Relaxed structures: Cccm SrGa2Te4(010) on F-43m ZnTe(110)

2 cells of SrGa2Te4(010) on 6 of ZnTe(110), with [001] along [001]; the film is strained by +3.9% and −4.0% in the plane and +0.6% along its normal. The learned potential PET-MAD placed the film on the substrate, for up to three pairs of terminations. DFT then relaxed up to 6 Å on each side of the interface, with the rest of the substrate held and the rest of the film rigid, and the same atoms of each slab alone.

The interface (32 Ga, 16 Sr, 118 Te and 54 Zn atoms), relaxed in r2SCAN+rVV10:
220
Lattice="0 12.1707 0 -12.909 0 0 0 0 56" pbc="T T F"
Te -10.761 4.4 7.086
Te -6.458 4.4 7.086
Te -2.155 4.4 7.086
Te -10.761 10.485 7.086
Te -6.458 10.485 7.086
Te -2.155 10.485 7.086
Zn -8.611 5.62 7.814
Zn -4.308 5.62 7.814
Zn -0.005 5.62 7.814
Zn -8.611 11.705 7.814
Zn -4.308 11.705 7.814
Zn -0.005 11.705 7.814
Zn -10.759 3.059 9.347
Zn -6.456 3.059 9.347
Zn -2.153 3.059 9.347
Zn -10.759 9.144 9.347
Zn -6.456 9.144 9.347
Zn -2.153 9.144 9.347
Te -8.609 1.528 9.451
Te -4.306 1.528 9.451
Te -0.003 1.528 9.451
Te -8.609 7.613 9.451
Te -4.306 7.613 9.451
Te -0.003 7.613 9.451
Te -10.757 4.547 11.555
Te -6.454 4.547 11.555
Te -2.151 4.547 11.555
Zn -8.605 6.075 11.598
Zn -4.302 6.075 11.598
Zn 0.001 6.075 11.598
Te -10.757 10.633 11.555
Te -6.454 10.633 11.555
Te -2.151 10.633 11.555
Zn -8.605 12.16 11.598
Zn -4.302 12.16 11.598
Zn 0.001 12.16 11.598
Te -8.606 1.521 13.721
Te -4.303 1.521 13.721
Te 0 1.521 13.721
Zn -10.758 3.043 13.721
Zn -6.455 3.043 13.721
Zn -2.151 3.043 13.721
Te -8.606 7.607 13.721
Te -4.303 7.607 13.721
Te 0 7.607 13.721
Zn -10.758 9.128 13.721
Zn -6.455 9.128 13.721
Zn -2.151 9.128 13.721
Zn -8.606 0 15.873
Zn -4.303 0 15.873
Zn 0 0 15.873
Te -10.758 4.564 15.873
Te -6.455 4.564 15.873
Te -2.151 4.564 15.873
Zn -8.606 6.085 15.873
Zn -4.303 6.085 15.873
Zn 0 6.085 15.873
Te -10.758 10.649 15.873
Te -6.455 10.649 15.873
Te -2.151 10.649 15.873
Te -8.606 1.521 18.024
Te -4.303 1.521 18.024
Te 0 1.521 18.024
Zn -10.758 3.043 18.024
Zn -6.455 3.043 18.024
Zn -2.151 3.043 18.024
Te -8.606 7.607 18.024
Te -4.303 7.607 18.024
Te 0 7.607 18.024
Zn -10.758 9.128 18.024
Zn -6.455 9.128 18.024
Zn -2.151 9.128 18.024
Te -10.771 10.652 20.113
Zn -0.033 0.004 20.16
Te -10.742 4.573 20.171
Te -6.446 4.572 20.165
Te -2.176 4.603 20.176
Zn -12.907 6.069 20.173
Zn -8.587 6.086 20.165
Zn -4.324 6.123 20.207
Te -6.444 10.629 20.207
Te -2.156 10.602 20.189
Zn -8.597 12.155 20.175
Zn -4.288 12.167 20.157
Zn -10.776 8.95 22.109
Te -4.255 1.66 22.218
Te -0.065 1.725 22.189
Te -8.602 1.572 22.271
Zn -2.149 8.949 22.264
Zn -10.73 3.134 22.394
Zn -6.476 3.103 22.355
Te -12.896 7.472 22.407
Te -8.569 7.553 22.381
Zn -6.428 9.136 22.396
Zn -2.174 3.338 22.506
Te -4.35 7.518 22.47
Zn -4.264 11.882 23.829
Zn -0.074 11.941 23.773
Zn -8.614 5.514 24.034
Te -10.751 10.732 24.031
Zn -8.598 0.071 24.392
Te -2.1 10.51 24.38
Zn -4.428 5.743 24.513
Zn -12.83 5.839 24.557
Te -6.467 10.692 24.569
Te -6.509 4.21 24.688
Te -10.752 4.289 24.711
Te -2.156 4.509 24.827
Sr -4.136 10.156 26.847
Te -12.21 7.329 26.947
Te -9.1 1.092 26.952
Te -5.409 7.132 26.986
Sr -10.479 10.161 27.018
Te -2.855 1.097 27.069
Te -8.923 4.861 28.812
Ga -7.218 6.812 28.936
Ga -7.421 1.086 28.98
Ga -1.089 1.149 28.986
Te -12.3 3.141 28.956
Te -2.416 4.927 29.047
Ga -0.872 7.021 29.041
Te -5.846 3.157 29.12
Ga -10.527 6.873 29.066
Ga -10.742 1.105 29.191
Ga -4.018 6.941 29.232
Te -12.395 11.217 29.24
Ga -4.245 1.126 29.287
Te -8.792 8.898 29.275
Te -5.849 11.173 29.323
Te -2.481 9.092 29.366
Te -8.991 1.006 31.106
Te -12.161 7.011 31.108
Te -5.775 6.951 31.146
Te -2.505 1.041 31.221
Sr -7.36 4.006 32.086
Sr -0.905 4.006 32.086
Sr -7.363 10.089 32.085
Sr -0.909 10.089 32.085
Te -12.284 0.961 32.964
Te -5.829 0.961 32.964
Te -8.894 7.048 32.962
Te -2.439 7.048 32.962
Ga -10.576 0.963 34.933
Ga -4.122 0.963 34.933
Ga -10.601 7.047 34.932
Ga -4.147 7.047 34.932
Te -8.974 3.057 35.024
Te -2.519 3.057 35.024
Te -12.204 4.952 35.024
Te -5.749 4.952 35.024
Te -12.202 9.144 35.023
Te -5.748 9.144 35.023
Te -8.974 11.039 35.023
Te -2.519 11.039 35.023
Ga -7.371 0.962 35.116
Ga -0.917 0.962 35.116
Ga -7.35 7.049 35.114
Ga -0.896 7.049 35.114
Te -12.12 0.962 37.087
Te -5.666 0.962 37.087
Te -9.057 7.049 37.083
Te -2.602 7.049 37.083
Sr -10.587 4.006 37.961
Sr -4.132 4.006 37.961
Sr -10.591 10.089 37.961
Sr -4.136 10.089 37.961
Te -9.056 0.961 38.84
Te -2.602 0.961 38.84
Te -12.121 7.048 38.838
Te -5.666 7.048 38.838
Ga -7.349 0.963 40.809
Ga -0.894 0.963 40.809
Ga -7.374 7.047 40.808
Ga -0.92 7.047 40.808
Te -12.201 3.057 40.899
Te -5.746 3.057 40.899
Te -8.977 4.952 40.899
Te -2.522 4.952 40.899
Te -8.975 9.144 40.898
Te -2.521 9.144 40.898
Te -12.201 11.039 40.899
Te -5.747 11.039 40.899
Ga -10.598 0.962 40.992
Ga -4.144 0.962 40.992
Ga -10.577 7.049 40.99
Ga -4.123 7.049 40.99
Te -8.893 0.962 42.962
Te -2.439 0.962 42.962
Te -12.284 7.049 42.959
Te -5.83 7.049 42.959
Sr -7.36 4.006 43.837
Sr -0.905 4.006 43.837
Sr -7.363 10.089 43.837
Sr -0.909 10.089 43.837
Te -12.188 0.937 44.704
Te -5.734 0.937 44.704
Te -8.983 7.069 44.701
Te -2.528 7.069 44.701
Te -8.844 2.966 46.623
Te -2.39 2.966 46.623
Te -12.331 5.042 46.621
Te -5.877 5.042 46.621
Ga -10.492 0.861 46.686
Ga -4.037 0.861 46.686
Ga -10.686 7.146 46.678
Ga -4.232 7.146 46.678
Ga -7.24 0.86 46.871
Ga -0.786 0.86 46.871
Ga -7.477 7.151 46.869
Ga -1.022 7.151 46.869
Te -12.288 9.177 46.859
Te -5.834 9.177 46.859
Te -8.884 11.004 46.861
Te -2.43 11.004 46.861
Te -11.997 1.016 48.89
Te -5.543 1.016 48.89
Te -9.179 6.982 48.882
Te -2.724 6.982 48.882
Sr -10.592 4.002 48.97
Sr -4.137 4.002 48.97

The strained slab of Cccm SrGa2Te4(010) alone (32 Ga, 16 Sr and 64 Te atoms), relaxed in r2SCAN+rVV10:
112
Lattice="0 12.1707 0 -12.909 0 0 0 0 35.84" pbc="T T F"
Sr -10.598 10.089 6.848
Sr -4.144 10.089 6.848
Te -9.163 0.898 6.977
Te -2.709 0.898 6.977
Te -12.026 7.105 6.975
Te -5.572 7.106 6.975
Ga -7.472 1.044 8.991
Ga -1.018 1.044 8.991
Te -12.294 3.075 8.995
Te -5.84 3.075 8.995
Te -8.896 4.931 8.995
Te -2.441 4.931 8.995
Ga -7.263 6.962 8.989
Ga -0.808 6.962 8.989
Ga -10.671 1.065 9.168
Ga -4.216 1.065 9.168
Ga -10.519 6.942 9.167
Ga -4.064 6.942 9.166
Te -8.888 9.045 9.248
Te -2.434 9.045 9.248
Te -12.301 11.133 9.252
Te -5.846 11.132 9.253
Te -8.98 0.991 11.153
Te -2.525 0.991 11.153
Te -12.21 7.017 11.15
Te -5.756 7.017 11.15
Sr -7.367 4.006 12.044
Sr -0.912 4.006 12.044
Sr -7.37 10.089 12.043
Sr -0.916 10.089 12.043
Te -12.291 0.961 12.922
Te -5.837 0.961 12.922
Te -8.901 7.048 12.921
Te -2.446 7.048 12.921
Ga -10.584 0.963 14.892
Ga -4.129 0.963 14.892
Ga -10.609 7.047 14.891
Ga -4.154 7.047 14.891
Te -8.981 3.057 14.982
Te -2.526 3.057 14.982
Te -12.211 4.952 14.982
Te -5.757 4.952 14.982
Te -12.21 9.143 14.981
Te -5.755 9.143 14.981
Te -8.981 11.039 14.982
Te -2.527 11.039 14.982
Ga -7.378 0.962 15.074
Ga -0.924 0.962 15.074
Ga -7.357 7.049 15.072
Ga -0.903 7.049 15.072
Te -12.128 0.962 17.045
Te -5.673 0.962 17.045
Te -9.064 7.049 17.041
Te -2.61 7.049 17.041
Sr -10.594 4.006 17.919
Sr -4.14 4.006 17.919
Sr -10.598 10.089 17.919
Sr -4.143 10.089 17.919
Te -9.064 0.961 18.798
Te -2.609 0.961 18.798
Te -12.128 7.048 18.796
Te -5.674 7.048 18.796
Ga -7.356 0.963 20.767
Ga -0.902 0.963 20.767
Ga -7.382 7.047 20.766
Ga -0.927 7.047 20.766
Te -12.208 3.057 20.857
Te -5.754 3.057 20.857
Te -8.984 4.952 20.857
Te -2.53 4.952 20.857
Ga -10.585 7.049 20.948
Ga -4.13 7.049 20.948
Te -8.982 9.143 20.857
Te -2.528 9.143 20.857
Te -12.209 11.039 20.857
Te -5.754 11.039 20.857
Ga -10.606 0.962 20.95
Ga -4.151 0.962 20.95
Te -8.9 0.962 22.92
Te -2.446 0.962 22.92
Te -12.291 7.049 22.917
Te -5.837 7.049 22.917
Sr -7.367 4.006 23.795
Sr -0.912 4.006 23.795
Sr -7.37 10.089 23.795
Sr -0.916 10.089 23.795
Te -12.196 0.937 24.663
Te -5.741 0.937 24.663
Te -8.99 7.069 24.659
Te -2.536 7.069 24.659
Ga -10.499 0.861 26.645
Ga -4.045 0.861 26.645
Te -8.852 2.966 26.581
Te -2.397 2.966 26.581
Te -12.338 5.041 26.579
Te -5.884 5.041 26.579
Ga -10.693 7.146 26.636
Ga -4.239 7.146 26.636
Ga -7.248 0.86 26.829
Ga -0.793 0.86 26.829
Ga -7.484 7.151 26.827
Ga -1.03 7.151 26.827
Te -12.296 9.177 26.817
Te -5.841 9.177 26.817
Te -8.891 11.004 26.82
Te -2.437 11.004 26.82
Te -12.004 1.016 28.848
Te -5.55 1.016 28.848
Te -9.186 6.982 28.84
Te -2.732 6.982 28.84
Sr -10.599 4.002 28.928
Sr -4.144 4.002 28.928
